Relaxed crystal structures

FePS (P21/c), relaxed in r2SCAN+rVV10:
{"group": "P2_1/c", "cell": {"a": 5.486, "b": 5.477, "c": 5.531, "beta": 111.18}, "sites": [["Fe", "4e", 0.2766, -0.0009, 0.2928], ["P", "4e", 0.1476, 0.3733, 0.3736], ["S", "4e", 0.3404, 0.6257, 0.1841]]}

IrPS (Pca21), relaxed in r2SCAN+rVV10:
{"group": "Pca2_1", "cell": {"a": 5.652, "b": 5.676, "c": 5.639}, "sites": [["Ir", "4a", 0.0077, 0.2422, 0], ["P", "4a", 0.6122, 0.8663, 0.6153], ["S", "4a", 0.3903, 0.6417, 0.3947]]}

CoPS (Pmn21), relaxed in r2SCAN+rVV10:
{"group": "Pmn2_1", "cell": {"a": 3.363, "b": 4.428, "c": 5.377}, "sites": [["Co", "2a", 0, 0.7546, 0], ["P", "2a", 0, 0.952, 0.378], ["S", "2a", 0, 0.5575, 0.6187]]}
